Relaxed structures: Ca2MnPd7P3

One point defect at a time was put into Ca2MnPd7P3: Pd vacancy (site 1 of 4); P interstitial. The perfect cell has 26 atoms. Its lattice was held, and the atoms relaxed.

Ca2MnPd7P3 (I-4m2), spin-polarized, relaxed in PBEsol:
{"group": "I-4m2", "cell": {"a": 4.043, "c": 26.057}, "sites": [["Ca", "4e", 0, 0, 0.1641], ["Mn", "2a", 0, 0, 0], ["P", "2d", 0, 0.5, 0.75], ["P", "4e", 0, 0, 0.3794], ["Pd", "2b", 0, 0, 0.5], ["Pd", "4e", 0, 0, 0.2907], ["Pd", "4f", 0, 0.5, 0.0722], ["Pd", "4f", 0, 0.5, 0.5713]]}

A neutral Pd vacancy (site 1 of 4) in Ca2MnPd7P3 (I-4m2), 26-atom cell, spin-polarized, relaxed in PBEsol:
{"group": "C222", "cell": {"a": 5.718, "b": 26.057, "c": 5.718}, "sites": [["Ca", "4g", 0, 0.1639, 0], ["Ca", "4h", 0, 0.3362, 0.5], ["Mn", "2a", 0, 0, 0], ["Mn", "2c", 0, 0.5, 0.5], ["P", "4g", 0, 0.3806, 0], ["P", "4h", 0, 0.1172, 0.5], ["P", "4k", 0.25, 0.25, 0.254], ["Pd", "2d", 0, 0, 0.5], ["Pd", "4g", 0, 0.2913, 0], ["Pd", "4h", 0, 0.2062, 0.5], ["Pd", "8l", 0.2468, 0.431, 0.2468], ["Pd", "8l", 0.248, 0.4299, 0.7521]]}

A neutral P interstitial in Ca2MnPd7P3 (I-4m2), 26-atom cell, spin-polarized, relaxed in PBEsol:
{"group": "C222", "cell": {"a": 5.718, "b": 26.057, "c": 5.718}, "sites": [["Ca", "8l", 0.2398, 0.0882, 0.74], ["Mn", "4k", 0.25, 0.25, 0.7455], ["P", "2a", 0, 0, 0], ["P", "2c", 0, 0.5, 0.5], ["P", "2d", 0, 0, 0.5], ["P", "8l", 0.2431, 0.3687, 0.2406], ["Pd", "4g", 0, 0.1807, 0], ["Pd", "4g", 0, 0.3182, 0], ["Pd", "4h", 0, 0.177, 0.5], ["Pd", "4h", 0, 0.3211, 0.5], ["Pd", "4k", 0.25, 0.25, 0.2583], ["Pd", "8l", 0.226, 0.458, 0.2256]]}
